Relaxed point defects in Ca2ZrO4 (Pbam)

Each is one defect in a periodic cell, named by the atoms that it adds and removes. Nearby atoms may have rearranged, and its site needn't be the most stable one. Unless it was free, the lattice is the bulk crystal's, which may come from another functional.

One interstitial S atom (Ca24O48SZr12, charge +2), loosely relaxed in r2SCAN:
85
Lattice="5.7163 -9.8525 0 5.7163 9.8525 0 5.7163 0 9.8665" pbc="T T T"
Ca 6.112 -6.737 0
Ca 5.326 -3.114 0
Ca 2.454 -1.829 0.029
O 4.473 -0.421 0.015
O 1.244 0.424 0.017
Ca 3.271 1.827 0.03
O 4.143 4.505 0.007
O 7.294 5.35 0.007
Zr 5.881 0.108 1.548
O 7.768 -6.772 1.642
Zr 8.522 -4.855 1.62
O 3.669 -3.081 1.642
O 9.342 -2.964 1.637
Zr 11.272 -0.105 1.552
O 5.046 1.988 1.632
O 7.814 2.964 1.638
Zr 8.633 4.854 1.617
O 6.392 7.867 1.631
O 6.488 -1.859 1.658
O 10.667 1.862 1.659
S 2.863 0.001 2.151
O 4.121 -0.353 3.154
O 13.037 0.348 3.16
Ca 6.1 -6.679 3.278
O 9.858 -5.352 3.29
O 7.254 -4.446 3.292
Ca 5.337 -3.169 3.278
Ca 10.968 -3.206 3.288
Ca 8.162 -1.758 3.295
O 10.153 -0.429 3.301
O 7.002 0.428 3.298
Ca 8.994 1.757 3.295
Ca 3.411 2.229 3.313
Ca 6.188 3.204 3.288
O 9.898 4.447 3.293
O 7.298 5.351 3.29
Ca 8.026 7.625 3.315
O 7.773 -6.792 4.94
O 9.348 -2.968 4.94
O 6.457 -1.876 4.906
O 12.18 -1.944 4.945
O 4.973 1.943 4.944
O 10.699 1.878 4.906
O 7.807 2.969 4.94
O 9.382 6.793 4.941
Zr 8.528 -4.857 4.959
Zr 11.352 -0.067 5.024
Zr 5.806 0.069 5.026
Zr 8.627 4.859 4.962
O 4.428 -0.416 6.544
O 12.726 0.414 6.548
Ca 8.951 -8.084 6.554
O 9.875 -5.333 6.559
O 7.263 -4.452 6.591
Ca 11.062 -3.196 6.591
Ca 8.181 -1.808 6.602
Ca 13.919 -1.77 6.554
O 10.107 -0.428 6.572
O 7.053 0.428 6.57
Ca 8.976 1.81 6.602
Ca 11.826 3.143 6.573
Ca 6.093 3.197 6.592
O 9.892 4.449 6.592
O 7.278 5.333 6.56
Ca 11.046 6.712 6.573
O 10.651 -7.944 8.195
Zr 8.591 -4.928 8.218
O 9.37 -3.007 8.231
O 6.495 -1.91 8.226
O 12.22 -1.907 8.196
Zr 5.712 -0.002 8.214
Zr 11.442 0.003 8.22
O 10.661 1.911 8.226
O 7.786 3.007 8.232
O 13.506 3.014 8.195
Zr 8.563 4.929 8.216
O 9.366 6.839 8.196
O 9.897 -5.412 9.846
O 12.976 -4.439 9.847
Ca 13.892 -1.82 9.827
O 15.785 -0.433 9.821
O 12.806 0.436 9.819
Ca 14.695 1.824 9.827
Ca 11.827 3.218 9.838
Ca 11.044 6.635 9.837

One interstitial S atom (Ca24O48SZr12, charge +4), loosely relaxed in r2SCAN:
85
Lattice="5.7163 -9.8525 0 5.7163 9.8525 0 5.7163 0 9.8665" pbc="T T T"
O 4.085 -5.368 0.026
Ca 2.569 -1.842 0.022
O 7.059 0.45 0.005
Ca 6.166 3.133 0.023
O 7.23 5.342 0.023
Ca 5.351 -3.032 0.068
O 10.171 -0.353 0.055
O 4.145 4.411 0.07
O 1.223 0.893 0.279
S 6.426 -7.548 0.674
O 7.55 -7.039 1.604
Zr 8.565 -4.769 1.628
O 9.411 -2.985 1.648
Zr 5.757 0.005 1.633
O 10.963 1.978 1.619
O 6.532 7.849 1.637
O 3.658 -3.022 1.668
O 6.553 -1.907 1.659
O 4.902 1.902 1.657
O 7.858 2.962 1.657
Zr 8.585 4.917 1.676
Zr 11.305 -0.318 1.808
O 9.851 -5.387 3.234
O 12.705 0.325 3.239
Ca 6.082 3.132 3.239
O 7.29 -4.522 3.283
Ca 5.335 -3.153 3.3
Ca 8.172 -1.811 3.338
O 4.417 -0.478 3.271
O 10.048 -0.429 3.317
O 7.029 0.411 3.302
Ca 3.229 1.647 3.312
Ca 8.922 1.762 3.33
O 9.87 4.501 3.31
O 7.257 5.316 3.316
Ca 8.215 8.032 3.324
Ca 11.079 -3.275 3.354
Ca 6.054 -6.542 3.492
O 7.802 -6.865 4.918
O 9.388 -3.059 4.944
O 12.22 -1.942 4.931
Zr 5.712 -0.055 4.864
O 4.894 1.858 4.874
O 10.669 1.893 4.911
O 7.844 2.971 4.882
Zr 8.658 -4.978 4.958
O 6.522 -1.933 4.962
Zr 11.495 -0.002 5.004
Zr 8.55 4.926 4.952
O 9.369 6.818 4.96
Ca 6.22 2.854 6.362
Ca 8.954 -8.037 6.569
O 7.278 -4.503 6.554
Ca 11.061 -3.129 6.584
Ca 8.225 -1.762 6.594
Ca 13.909 -1.823 6.59
O 4.384 -0.465 6.589
O 10.154 -0.435 6.586
O 12.785 0.414 6.566
O 6.977 0.477 6.573
Ca 9.025 1.736 6.564
Ca 11.842 3.137 6.597
O 9.932 4.494 6.56
Ca 11.077 6.687 6.561
O 9.949 -5.416 6.677
O 7.244 5.257 6.67
Zr 5.598 -0.025 8.099
O 10.671 -7.933 8.189
Zr 8.456 -4.875 8.229
O 9.399 -3.029 8.246
O 12.252 -1.912 8.239
Zr 11.483 -0.006 8.228
O 10.718 1.925 8.194
O 7.854 2.982 8.202
O 13.512 3.02 8.223
Zr 8.722 4.885 8.203
O 9.439 6.828 8.24
O 6.586 -1.806 8.321
Ca 11.514 -5.795 8.648
O 13.013 -4.453 9.847
Ca 13.939 -1.738 9.849
Ca 9.164 1.859 9.776
Ca 14.704 1.856 9.82
Ca 11.092 6.653 9.844
O 10.126 -0.408 9.854

One interstitial S atom (Ca24O48SZr12, charge -1, atomic moments summing to 0.8 μB), loosely relaxed in r2SCAN:
85
Lattice="5.7163 -9.8525 0 5.7163 9.8525 0 5.7163 0 9.8665" pbc="T T T"
Ca 6.079 -6.655 0.04
O 4.154 -5.356 0.019
O 7.243 -4.403 0.016
Ca 5.315 -3.068 0.019
Ca 8.184 -1.733 0.005
O 4.581 -0.632 0.021
O 7.044 0.455 0.012
Ca 6.185 3.183 0.007
O 4.125 4.518 0.006
O 7.255 5.349 0.003
S 1.549 0.635 0.479
Zr 5.714 0.007 1.638
O 4.936 1.945 1.624
O 7.732 -6.68 1.71
Zr 8.52 -4.816 1.677
O 3.614 -3.013 1.654
O 9.359 -2.91 1.679
O 6.515 -1.915 1.683
O 10.518 1.852 1.735
O 7.767 3.019 1.667
Zr 8.562 4.929 1.661
O 6.392 7.876 1.7
Zr 11.093 -0.173 1.786
O 4.318 -0.423 3.208
Ca 3.135 1.733 3.196
Ca 6.032 -6.752 3.311
O 9.859 -5.298 3.291
O 7.251 -4.399 3.331
Ca 5.279 -3.135 3.294
O 6.967 0.428 3.286
Ca 6.039 3.161 3.29
O 9.873 4.516 3.308
O 7.246 5.362 3.29
Ca 8.108 8.108 3.252
Ca 11.016 -3.198 3.359
Ca 8.102 -1.804 3.371
O 12.613 0.43 3.382
Ca 8.859 1.774 3.382
O 9.965 -0.439 3.469
O 7.73 -6.833 4.926
O 12.19 -1.91 4.945
Zr 5.58 -0.009 4.88
O 4.801 1.931 4.861
O 7.736 3.062 4.946
Zr 8.552 4.95 4.943
O 9.321 6.884 4.918
Zr 8.536 -4.925 4.95
O 9.319 -3.011 4.993
O 6.435 -1.909 4.961
Zr 11.432 0.033 5.018
O 10.573 1.929 5.009
O 6.888 0.585 6.311
Ca 6.07 3.142 6.543
Ca 8.946 -8.07 6.58
O 9.865 -5.368 6.581
O 7.24 -4.51 6.604
Ca 11.022 -3.103 6.59
Ca 8.18 -1.689 6.64
Ca 13.904 -1.73 6.568
O 10.158 -0.482 6.619
O 4.405 -0.403 6.594
O 12.763 0.431 6.599
Ca 11.778 3.19 6.585
O 9.854 4.568 6.597
O 7.229 5.412 6.561
Ca 11.023 6.718 6.582
Ca 8.879 1.691 6.693
Zr 5.903 0.058 8.139
O 10.685 -7.936 8.235
Zr 8.578 -4.929 8.223
O 9.353 -3.02 8.216
O 6.405 -1.952 8.223
O 12.255 -1.915 8.212
O 10.724 1.944 8.212
O 13.52 3.01 8.228
O 7.727 3.127 8.21
Zr 8.502 5.031 8.203
O 9.335 6.896 8.231
Zr 11.414 -0.021 8.252
O 8.058 0.147 8.38
Ca 8.219 -1.799 9.828
Ca 9.151 2.189 9.789
O 15.828 -0.418 9.864
Ca 14.703 1.758 9.864
Ca 11.03 6.704 9.864

One interstitial S atom (Ca24O48SZr12, charge +1, atomic moments summing to 0.8 μB), loosely relaxed in r2SCAN:
85
Lattice="5.7163 -9.8525 0 5.7163 9.8525 0 5.7163 0 9.8665" pbc="T T T"
O 7.039 0.438 0.004
S 1.798 0.517 0.977
O 7.73 -6.737 1.627
O 3.625 -3.008 1.648
Zr 5.683 0 1.617
O 4.964 1.956 1.628
O 7.78 3.023 1.644
Zr 8.58 4.924 1.649
O 6.411 7.924 1.645
Zr 8.528 -4.818 1.654
O 9.373 -2.92 1.656
O 6.497 -1.91 1.656
O 10.55 1.822 1.666
Zr 10.992 -0.188 1.816
Ca 3.223 1.793 3.245
Ca 6.052 -6.764 3.286
O 9.85 -5.335 3.262
O 7.253 -4.431 3.292
Ca 11.037 -3.217 3.337
Ca 5.287 -3.143 3.283
Ca 8.096 -1.829 3.334
O 4.361 -0.406 3.258
O 6.992 0.437 3.279
O 12.598 0.455 3.313
Ca 6.07 3.179 3.281
O 9.875 4.489 3.288
O 7.253 5.351 3.275
Ca 8.14 8.118 3.256
Ca 8.876 1.811 3.352
O 9.925 -0.432 3.484
O 7.748 -6.841 4.905
Zr 8.544 -4.928 4.931
O 6.448 -1.907 4.946
O 12.178 -1.892 4.912
Zr 5.69 0.026 4.852
O 4.883 1.936 4.907
Zr 8.56 4.94 4.927
O 9.329 6.861 4.906
O 9.337 -3.024 4.951
Zr 11.414 0.038 5.025
O 10.587 1.939 4.974
O 7.745 3.032 4.957
Ca 13.877 -1.763 6.537
O 4.358 -0.405 6.544
O 6.963 0.446 6.51
O 7.239 5.41 6.549
Ca 8.932 -8.045 6.553
O 9.867 -5.378 6.562
O 7.251 -4.499 6.577
Ca 11.031 -3.126 6.569
Ca 8.173 -1.747 6.569
O 10.1 -0.417 6.63
O 12.75 0.432 6.574
Ca 8.911 1.759 6.635
Ca 6.077 3.156 6.566
Ca 11.783 3.193 6.567
O 9.859 4.55 6.583
Ca 11.033 6.691 6.553
Zr 5.629 -0.035 8.073
O 10.666 -7.952 8.248
Zr 8.587 -4.934 8.198
O 9.366 -3.022 8.186
O 6.477 -1.908 8.219
O 12.237 -1.909 8.192
Zr 11.431 -0.001 8.245
O 10.705 1.952 8.198
O 13.507 3.017 8.209
O 7.745 3.118 8.214
Zr 8.514 5.03 8.182
O 9.363 6.906 8.206
O 7.586 0.474 9.225
Ca 8.207 -1.933 9.813
Ca 13.872 -1.756 9.847
O 10.22 -0.57 9.846
O 15.844 -0.426 9.828
Ca 9.174 2.214 9.797
Ca 11.033 6.687 9.84
Ca 11.775 -6.636 9.862
O 9.879 -5.35 9.864
O 12.971 -4.402 9.865
Ca 11.04 -3.085 9.86
Ca 14.661 1.788 9.851
Ca 11.894 3.211 9.862
O 9.856 4.526 9.861
O 12.994 5.39 9.853

One interstitial S atom (Ca24O48SZr12, charge +3, atomic moments summing to 0.7 μB), loosely relaxed in r2SCAN:
85
Lattice="5.7163 -9.8525 0 5.7163 9.8525 0 5.7163 0 9.8665" pbc="T T T"
Ca 6.113 -6.733 0.002
Ca 5.325 -3.117 0.002
O 4.473 -0.427 0.024
O 1.243 0.427 0.022
Ca 3.26 1.831 -0.001
O 4.145 4.503 0.005
O 7.295 5.348 0.005
Zr 11.233 -0.105 1.518
Zr 5.923 0.106 1.511
O 7.783 -6.79 1.65
Zr 8.527 -4.852 1.61
O 9.359 -2.962 1.627
O 4.985 1.941 1.65
O 7.796 2.962 1.628
Zr 8.628 4.852 1.611
O 6.453 7.913 1.649
O 3.655 -3.062 1.65
O 6.478 -1.859 1.662
O 10.678 1.859 1.663
S 2.864 -0.001 2.225
O 7.399 -9.496 3.146
O 4.049 -0.359 3.143
Ca 6.092 -6.661 3.28
O 9.869 -5.335 3.296
O 7.263 -4.452 3.285
Ca 5.348 -3.191 3.28
Ca 10.957 -3.204 3.287
Ca 8.165 -1.766 3.288
O 10.156 -0.428 3.29
O 6.997 0.428 3.29
Ca 8.99 1.765 3.289
Ca 3.431 2.324 3.342
Ca 6.198 3.206 3.288
O 9.893 4.451 3.285
O 7.285 5.336 3.296
Ca 8.006 7.53 3.342
O 7.767 -6.784 4.939
O 9.353 -2.957 4.941
O 6.458 -1.871 4.898
O 12.182 -1.928 4.932
O 4.971 1.928 4.931
O 10.698 1.872 4.898
O 7.803 2.957 4.94
O 9.386 6.785 4.937
Zr 8.518 -4.836 4.975
Zr 11.306 -0.078 5.049
Zr 8.637 4.836 4.973
Zr 5.848 0.079 5.056
O 4.437 -0.413 6.54
O 12.71 0.412 6.543
Ca 8.947 -8.084 6.552
O 9.874 -5.333 6.553
O 7.258 -4.438 6.594
Ca 11.067 -3.203 6.591
Ca 8.179 -1.825 6.605
Ca 13.923 -1.77 6.553
O 10.081 -0.421 6.591
O 7.081 0.423 6.588
Ca 8.977 1.828 6.605
Ca 11.83 3.136 6.573
Ca 6.088 3.2 6.591
O 9.896 4.44 6.594
O 7.281 5.332 6.554
Ca 11.04 6.72 6.572
O 10.651 -7.943 8.192
Zr 8.591 -4.931 8.209
O 9.376 -3.01 8.23
O 6.495 -1.906 8.229
O 12.219 -1.908 8.193
Zr 5.715 0.004 8.21
Zr 11.44 -0.002 8.224
O 10.66 1.907 8.23
O 7.779 3.011 8.231
O 13.5 3.016 8.197
Zr 8.564 4.932 8.211
O 9.371 6.837 8.198
Ca 13.89 -1.841 9.817
O 15.765 -0.429 9.806
O 12.83 0.431 9.808
Ca 14.698 1.844 9.817
Ca 11.815 3.214 9.838
Ca 11.058 6.637 9.838
O 9.894 -5.41 9.851
O 12.976 -4.441 9.851
Ca 8.178 -1.832 9.865

One interstitial Cl atom (Ca24ClO48Zr12, charge -1), loosely relaxed in r2SCAN:
85
Lattice="5.7163 -9.8525 0 5.7163 9.8525 0 5.7163 0 9.8665" pbc="T T T"
O 10.129 -0.426 0.022
O 7.041 0.429 0.021
Ca 8.948 1.742 -0.001
Ca 6.121 3.139 0.009
O 4.14 4.462 0.004
O 7.319 5.392 0.002
Ca 5.342 6.715 0.01
O 7.745 -6.767 1.645
Zr 8.534 -4.868 1.645
O 3.715 -3.08 1.644
O 9.39 -3.002 1.644
O 6.585 -1.931 1.644
Zr 5.637 -0.083 1.647
Cl 2.892 0.004 1.644
Zr 11.527 0.084 1.641
O 5.011 1.914 1.644
O 10.59 1.937 1.645
O 7.789 3.006 1.644
Zr 8.64 4.873 1.644
O 6.46 7.948 1.643
Ca 6.072 -6.752 3.32
O 9.858 -5.391 3.285
O 7.281 -4.444 3.306
Ca 5.386 -3.096 3.322
Ca 11.058 -3.138 3.277
Ca 8.226 -1.738 3.29
O 10.133 -0.424 3.265
O 7.044 0.43 3.267
Ca 8.948 1.743 3.289
Ca 3.237 1.97 3.309
Ca 6.122 3.138 3.279
O 9.898 4.454 3.305
O 7.319 5.392 3.286
Ca 8.224 7.893 3.308
O 4.653 -0.776 3.438
O 12.526 0.766 3.425
Zr 8.56 -4.873 4.945
O 9.412 -2.992 4.933
O 12.246 -1.888 4.896
Zr 5.79 -0.018 4.934
Zr 11.392 0.021 4.938
O 4.931 1.89 4.898
O 7.768 2.992 4.935
Zr 8.618 4.877 4.945
O 7.769 -6.78 4.963
O 6.625 -1.936 5.009
O 10.558 1.939 5.004
O 9.407 6.782 4.966
Ca 8.948 -8.094 6.531
O 9.899 -5.362 6.55
Ca 13.949 -1.752 6.53
O 4.417 -0.432 6.546
O 12.768 0.435 6.539
O 7.276 5.359 6.55
O 7.277 -4.494 6.604
Ca 11.089 -3.143 6.557
Ca 8.234 -1.753 6.624
O 10.129 -0.431 6.61
O 7.048 0.434 6.615
Ca 8.947 1.757 6.624
Ca 6.091 3.146 6.559
Ca 11.806 3.147 6.597
O 9.898 4.49 6.604
Ca 11.09 6.707 6.597
O 12.341 -1.935 8.146
O 10.558 -7.915 8.151
Zr 8.618 -4.976 8.21
O 9.408 -3.071 8.189
Zr 5.677 0.021 8.222
Zr 11.506 -0.016 8.216
O 13.484 2.993 8.22
O 7.769 3.073 8.192
Zr 8.559 4.98 8.208
O 9.412 6.862 8.221
O 6.53 -1.889 8.258
O 10.646 1.891 8.258
O 10.374 -0.775 9.717
O 6.813 0.767 9.729
Ca 11.79 -6.754 9.835
O 9.898 -5.4 9.85
O 12.997 -4.445 9.849
Ca 11.103 -3.096 9.832
Ca 8.224 -1.96 9.845
Ca 8.953 1.972 9.847
Ca 13.942 -1.739 9.865

One interstitial Cl atom (Ca24ClO48Zr12, charge +1), loosely relaxed in r2SCAN:
85
Lattice="5.7163 -9.8525 0 5.7163 9.8525 0 5.7163 0 9.8665" pbc="T T T"
Ca 6.082 -6.616 0.002
O 4.179 -5.35 0.002
O 7.066 0.449 0.007
Ca 6.188 3.211 -0.001
Cl 1.902 0.444 1.005
O 7.745 -6.692 1.64
O 3.634 -3.001 1.649
Zr 5.708 0.01 1.623
O 4.964 1.96 1.625
O 7.806 3.021 1.643
Zr 8.595 4.931 1.65
Zr 8.534 -4.812 1.66
O 9.379 -2.902 1.662
O 6.513 -1.898 1.663
O 10.624 1.809 1.655
O 6.392 7.888 1.673
Zr 11.039 -0.21 1.838
Ca 6.078 -6.74 3.28
O 9.864 -5.34 3.271
O 7.273 -4.403 3.312
Ca 11.048 -3.233 3.341
Ca 5.304 -3.136 3.283
Ca 8.115 -1.83 3.34
O 4.378 -0.391 3.259
O 12.646 0.431 3.274
O 7.008 0.455 3.287
Ca 3.245 1.837 3.254
Ca 8.91 1.815 3.343
Ca 6.096 3.178 3.283
O 9.894 4.489 3.284
O 7.272 5.346 3.28
Ca 8.154 8.105 3.254
O 9.945 -0.424 3.466
O 7.765 -6.837 4.911
Zr 8.559 -4.918 4.935
O 6.461 -1.897 4.949
O 12.193 -1.887 4.913
Zr 5.704 0.031 4.86
O 4.904 1.944 4.911
Zr 8.581 4.94 4.928
O 9.345 6.864 4.904
O 9.354 -3.015 4.964
Zr 11.435 0.036 5.044
O 10.62 1.937 4.964
O 7.772 3.029 4.957
Ca 13.897 -1.758 6.537
O 4.376 -0.397 6.549
O 6.989 0.445 6.525
O 7.26 5.42 6.542
Ca 8.955 -8.041 6.562
O 9.884 -5.376 6.569
O 7.268 -4.502 6.583
Ca 11.046 -3.125 6.576
Ca 8.187 -1.736 6.576
O 10.13 -0.409 6.62
O 12.764 0.446 6.575
Ca 8.929 1.768 6.635
Ca 6.095 3.164 6.567
Ca 11.802 3.196 6.573
O 9.873 4.547 6.584
Ca 11.051 6.683 6.553
Zr 5.652 -0.04 8.081
Zr 8.604 -4.933 8.202
O 9.375 -3.015 8.19
O 6.471 -1.932 8.207
O 12.252 -1.896 8.191
O 10.71 1.956 8.207
O 13.526 3.015 8.219
O 7.754 3.134 8.211
Zr 8.53 5.042 8.186
O 9.373 6.917 8.205
O 10.691 -7.952 8.252
Zr 11.448 0.008 8.269
O 7.67 0.416 9.148
Ca 8.195 -1.934 9.809
O 15.894 -0.43 9.842
Ca 9.153 2.227 9.798
O 12.985 -4.379 9.86
Ca 11.049 -3.063 9.865
Ca 13.893 -1.747 9.853
O 10.247 -0.568 9.86
Ca 14.7 1.787 9.859
O 9.863 4.534 9.858
O 13.01 5.391 9.855
Ca 11.037 6.687 9.85

One interstitial Cl atom (Ca24ClO48Zr12, atomic moments summing to 0.9 μB), loosely relaxed in r2SCAN:
85
Lattice="5.7163 -9.8525 0 5.7163 9.8525 0 5.7163 0 9.8665" pbc="T T T"
O 10.117 -0.425 0.007
O 7.069 0.431 0.004
Ca 6.123 3.163 0.005
O 4.142 4.463 0.002
O 7.318 5.391 0.001
Ca 5.342 6.693 0.006
O 7.758 -6.771 1.645
Zr 8.535 -4.867 1.647
O 3.704 -3.077 1.644
O 9.399 -3.002 1.644
O 6.598 -1.929 1.644
Cl 2.874 0.002 1.643
Zr 5.764 -0.036 1.634
O 5.01 1.912 1.644
O 10.581 1.932 1.645
O 7.781 3.006 1.644
Zr 8.643 4.871 1.642
O 6.453 7.944 1.644
Zr 11.415 0.04 1.654
Ca 6.085 -6.752 3.309
O 9.861 -5.39 3.287
O 7.277 -4.444 3.305
Ca 11.057 -3.159 3.283
Ca 5.375 -3.099 3.304
Ca 8.223 -1.763 3.298
O 10.109 -0.427 3.283
O 7.061 0.429 3.28
Ca 8.951 1.765 3.299
Ca 3.255 1.979 3.309
Ca 6.121 3.162 3.282
O 9.898 4.45 3.304
O 7.319 5.391 3.287
Ca 8.199 7.878 3.308
O 4.622 -0.712 3.372
O 12.544 0.721 3.383
Zr 8.56 -4.882 4.943
O 9.405 -2.995 4.937
O 12.238 -1.89 4.902
Zr 5.787 -0.004 4.948
Zr 11.392 0.011 4.946
O 4.936 1.891 4.902
O 7.77 2.999 4.938
Zr 8.618 4.885 4.947
O 7.773 -6.792 4.961
O 6.586 -1.925 4.984
O 10.584 1.931 4.989
O 9.406 6.796 4.958
Ca 8.954 -8.083 6.543
Ca 13.94 -1.767 6.539
O 12.763 0.433 6.548
O 9.897 -5.365 6.555
O 7.282 -4.487 6.599
Ca 11.084 -3.152 6.563
Ca 8.225 -1.766 6.612
O 4.418 -0.431 6.55
O 10.132 -0.429 6.607
O 7.044 0.433 6.604
Ca 8.954 1.769 6.615
Ca 6.095 3.155 6.565
Ca 11.81 3.155 6.591
O 9.898 4.489 6.6
O 7.279 5.365 6.556
Ca 11.084 6.698 6.59
O 10.593 -7.926 8.171
Zr 8.619 -4.967 8.211
O 9.406 -3.058 8.193
O 12.31 -1.927 8.165
Zr 5.676 0.005 8.207
Zr 11.502 -0.007 8.208
O 13.49 2.998 8.217
O 7.773 3.06 8.197
Zr 8.56 4.971 8.209
O 9.408 6.857 8.217
O 6.526 -1.89 8.252
O 10.655 1.893 8.253
Ca 11.093 -3.095 9.846
Ca 8.207 -1.975 9.845
O 10.351 -0.72 9.772
O 6.84 0.714 9.783
Ca 8.979 1.981 9.847
Ca 11.804 -6.749 9.851
O 9.901 -5.404 9.85
O 12.996 -4.445 9.851
Ca 13.943 -1.761 9.855
Ca 14.671 1.767 9.857

One interstitial Ni atom (Ca24NiO48Zr12, charge +2), loosely relaxed in r2SCAN:
85
Lattice="5.7163 -9.8525 0 5.7163 9.8525 0 5.7163 0 9.8665" pbc="T T T"
Ca 6.105 -6.686 0.015
Ca 5.335 -3.161 0.017
O 4.18 -0.327 0.256
O 1.541 0.332 0.257
O 7.779 -6.781 1.645
Zr 8.542 -4.874 1.642
O 3.661 -3.071 1.644
O 9.343 -2.973 1.643
O 6.491 -1.859 1.644
Zr 11.38 -0.088 1.646
Ni 2.861 -0.002 1.648
Zr 5.774 0.089 1.644
O 10.665 1.862 1.642
O 5.022 2.028 1.643
O 7.813 2.976 1.645
Zr 8.611 4.877 1.646
O 6.417 7.827 1.643
O 4.182 -0.327 3.042
O 12.972 0.331 3.042
Ca 6.104 -6.687 3.272
O 9.856 -5.363 3.295
O 7.26 -4.461 3.297
Ca 5.335 -3.162 3.271
Ca 11.011 -3.201 3.299
Ca 8.169 -1.773 3.293
O 10.149 -0.436 3.321
O 7.003 0.438 3.323
Ca 8.987 1.774 3.293
Ca 3.33 2.012 3.321
Ca 6.143 3.204 3.3
O 9.897 4.461 3.298
O 7.297 5.366 3.297
Ca 8.111 7.842 3.318
O 7.773 -6.827 4.944
Zr 8.55 -4.896 4.947
O 9.35 -2.993 4.941
O 6.456 -1.894 4.913
O 12.21 -1.919 4.949
O 10.7 1.898 4.912
O 7.806 2.996 4.942
Zr 8.606 4.9 4.945
O 9.383 6.829 4.944
Zr 5.759 0.039 4.967
Zr 11.397 -0.036 4.96
O 4.946 1.922 4.951
O 10.143 -0.418 6.544
O 7.018 0.422 6.544
Ca 8.966 -8.058 6.578
O 9.886 -5.371 6.563
O 7.27 -4.479 6.589
Ca 11.05 -3.175 6.582
Ca 8.192 -1.789 6.575
Ca 13.905 -1.793 6.578
O 4.418 -0.421 6.607
O 12.734 0.422 6.605
Ca 8.966 1.791 6.575
Ca 6.106 3.176 6.584
Ca 11.82 3.18 6.572
O 9.883 4.483 6.591
O 7.272 5.372 6.565
Ca 11.051 6.677 6.572
O 10.699 -7.957 8.243
Zr 8.606 -4.953 8.205
O 9.382 -3.022 8.211
O 6.496 -1.918 8.205
O 12.172 -1.895 8.242
Zr 5.676 -0.039 8.178
Zr 11.48 0.039 8.182
O 10.662 1.919 8.205
O 7.774 3.024 8.21
O 13.521 2.996 8.211
Zr 8.549 4.954 8.211
O 9.35 6.859 8.213
Ca 8.113 -2.006 9.837
O 15.869 -0.435 9.83
O 12.718 0.438 9.832
Ca 9.043 2.009 9.836
O 9.895 -5.389 9.857
O 12.974 -4.458 9.857
Ca 13.884 -1.772 9.861
Ca 14.701 1.775 9.861
Ca 11.862 3.205 9.854
O 9.859 4.488 9.859
O 13.017 5.366 9.858
Ca 11.012 6.649 9.854

One interstitial Ni atom (Ca24NiO48Zr12, charge +4), loosely relaxed in r2SCAN:
85
Lattice="5.7163 -9.8525 0 5.7163 9.8525 0 5.7163 0 9.8665" pbc="T T T"
O 4.062 -5.327 0.024
Ca 2.537 -1.792 0.027
Ca 8.208 -1.798 0.007
O 4.479 -0.473 0.014
O 10.161 -0.458 0.009
O 1.349 0.532 0.03
O 7.066 0.452 0.012
Ca 3.446 1.742 0.014
Ca 9.012 1.852 0.019
Ca 6.15 3.134 0.022
O 4.167 4.451 0.045
O 7.203 5.338 0.037
Ca 5.348 6.67 0.034
Ni 6.49 -7.585 0.137
Ca 5.302 -2.908 0.092
O 7.643 -6.955 1.449
O 10.922 1.925 1.443
Zr 8.524 -4.876 1.626
O 6.544 7.908 1.625
O 3.641 -3.011 1.691
O 9.373 -3.048 1.667
O 6.554 -1.901 1.702
Zr 11.366 -0.161 1.746
Zr 5.803 0.02 1.67
O 4.954 1.906 1.673
O 7.841 2.981 1.669
Zr 8.576 4.926 1.686
O 9.835 -5.421 3.245
Ca 6.087 -6.67 3.261
O 7.265 -4.559 3.285
Ca 5.338 -3.182 3.32
Ca 11.063 -3.231 3.319
Ca 8.199 -1.797 3.336
O 4.424 -0.45 3.295
O 10.093 -0.41 3.28
O 7.042 0.421 3.344
O 12.736 0.377 3.261
Ca 3.236 1.713 3.278
Ca 8.941 1.774 3.32
Ca 6.088 3.15 3.273
O 9.854 4.467 3.326
O 7.245 5.317 3.346
Ca 8.216 8.061 3.324
O 7.791 -6.885 4.909
Zr 8.616 -4.992 4.924
O 9.381 -3.072 4.944
O 12.237 -1.928 4.938
Zr 5.698 -0.046 4.891
O 4.903 1.883 4.913
O 10.655 1.896 4.907
O 7.838 2.953 4.928
O 6.507 -1.929 4.981
Zr 11.488 0.009 4.961
Zr 8.55 4.903 4.958
O 9.36 6.803 4.993
Ca 6.225 2.836 6.426
O 7.251 -4.528 6.547
Ca 11.822 3.132 6.548
Ca 8.934 -8.016 6.564
Ca 11.055 -3.078 6.55
Ca 8.23 -1.768 6.575
Ca 13.934 -1.746 6.586
O 4.376 -0.35 6.649
O 10.16 -0.439 6.579
O 6.978 0.493 6.612
O 12.775 0.456 6.563
Ca 9.036 1.684 6.567
O 9.873 4.43 6.614
Ca 11.079 6.635 6.557
O 9.907 -5.465 6.698
O 7.206 5.16 6.73
Zr 8.404 -4.867 8.236
O 9.395 -3.038 8.23
O 12.257 -1.897 8.211
Zr 5.668 -0.111 8.188
Zr 11.512 0.016 8.228
O 10.659 1.922 8.205
O 13.526 3.002 8.232
O 9.427 6.804 8.218
O 6.565 -1.9 8.265
Zr 8.722 4.931 8.259
Ca 11.448 -5.448 8.535
O 10.956 -7.838 8.557
O 7.614 2.951 8.586
O 13.022 -4.326 9.828
